Relaxed surfaces of La3GaO6 (Cmc21)

Miller indices refer to the conventional cell with roughly a = 9.4 Å, b = 11.8 Å, c = 5.7 Å. A slab's termination, or an adsorbate's site, needn't be the most stable one. Unless it was free, the lattice is the bulk crystal's, which may come from another functional.

A (201) slab (12 Ga, 36 La and 72 O atoms), relaxed in r2SCAN with the first 44 atoms held:
120
Lattice="9.4552 0 0 -4.1121 18.4579 0 0 0 26.5093" pbc="T T F"
O -0.435 4.684 11.443
O -2.491 13.913 11.443
O 1.298 7.227 11.641
O -0.758 16.456 11.641
La 3.817 6.144 11.818
La 1.761 15.373 11.818
O 4.43 3.855 12.037
O 2.374 13.084 12.037
Ga 1.956 8.916 12.09
Ga -0.1 18.145 12.09
O 6.206 6.247 12.219
O 4.149 15.476 12.219
La 6.817 3.712 12.362
La 4.761 12.941 12.362
O 7.795 1.505 12.529
O 5.739 10.734 12.529
La 0.644 1.107 12.634
O 3.721 8.536 12.604
La -1.412 10.336 12.634
O 1.665 17.765 12.604
O 3.08 0.776 13.255
O 1.024 10.005 13.255
O -1.081 7.761 13.452
O -3.137 16.99 13.452
La 0.524 5.537 13.63
La -1.532 14.766 13.63
O 2.891 5.436 13.849
O 0.834 14.665 13.849
Ga 6.868 6.751 13.901
Ga 4.812 15.98 13.901
O 0.942 3.183 14.03
O -1.114 12.412 14.03
La 3.55 3.138 14.174
La 1.494 12.367 14.174
O 5.917 2.664 14.341
O 3.861 11.893 14.341
La 6.806 0.5 14.446
O 7.623 5.111 14.415
La 4.75 9.729 14.446
O 5.567 14.34 14.415
O 5.603 7.424 15.066
O 3.547 16.653 15.066
O -0.064 0.738 15.264
O -2.12 9.966 15.264
O 3.129 1.216 8.214
O 4.869 4.335 8.183
La 7.32 3.367 8.276
O 2.786 13.472 8.263
O 7.893 1.16 8.39
O 5.828 10.378 8.436
La 5.254 12.697 8.368
O 0.091 3.538 8.648
O -1.945 12.68 8.693
La -0.203 17.629 8.724
La 0.774 1.02 8.76
Ga 5.34 5.921 8.801
La -1.437 10.191 8.836
Ga 3.177 15.14 8.823
O -0.169 8.129 8.921
O -2.307 17.255 8.896
O 7.101 5.85 9.05
O 4.948 14.997 9.116
La 1.862 7.385 9.236
O 2.213 16.517 9.415
O 4.361 7.267 9.491
La 3.888 2.807 9.847
O 2.299 5.157 10.036
La 1.832 12.118 10.061
O 6.371 2.711 10.199
O 4.262 11.901 10.246
O 0.434 14.034 10.229
Ga 0.831 4.02 10.256
O 2.311 9.556 10.33
Ga -1.193 13.221 10.296
La 7.029 0.406 10.525
O 4.474 0.517 10.485
La 4.873 9.628 10.503
O 1.577 2.367 10.729
O 7.22 9.118 10.697
O -0.532 11.441 10.71
O 5.266 18.394 10.703
La -1.313 6.965 10.791
La -3.23 16.232 10.77
La 0.334 8.903 15.493
La -1.688 18.132 15.483
Ga 0.533 2.429 15.693
O 1.038 6.642 15.664
Ga -1.541 11.694 15.711
O -1.099 15.817 15.696
O 2.759 9.144 15.89
O 0.655 18.253 15.87
La 3.386 6.41 16.108
O 2.316 2.061 16.19
O 2.218 13.53 16.224
La 1.283 15.783 16.159
La 6.754 3.701 16.339
O 4.345 4.245 16.265
O 0.238 11.293 16.252
La 4.613 13.264 16.336
O 7.134 1.307 16.725
O -0.23 3.664 16.79
O -2.492 12.785 16.806
La 6.682 7.906 17.224
La 4.5 17.51 17.169
Ga 5.637 0.448 17.447
O -0.532 8.127 17.487
Ga 3.438 9.704 17.492
O 5.03 15.163 17.472
O -2.65 17.405 17.488
O 7.159 5.784 17.559
La 0.114 5.823 17.662
La -2.074 15.171 17.677
O 4.507 8.366 17.912
O 3.324 11.397 17.944
La 1.164 12.551 17.933
O 2.277 17.262 17.876
La 3.175 3.187 17.965
O 2.371 5.413 17.962
O 0.197 14.505 17.988
O 4.8 1.774 18.352
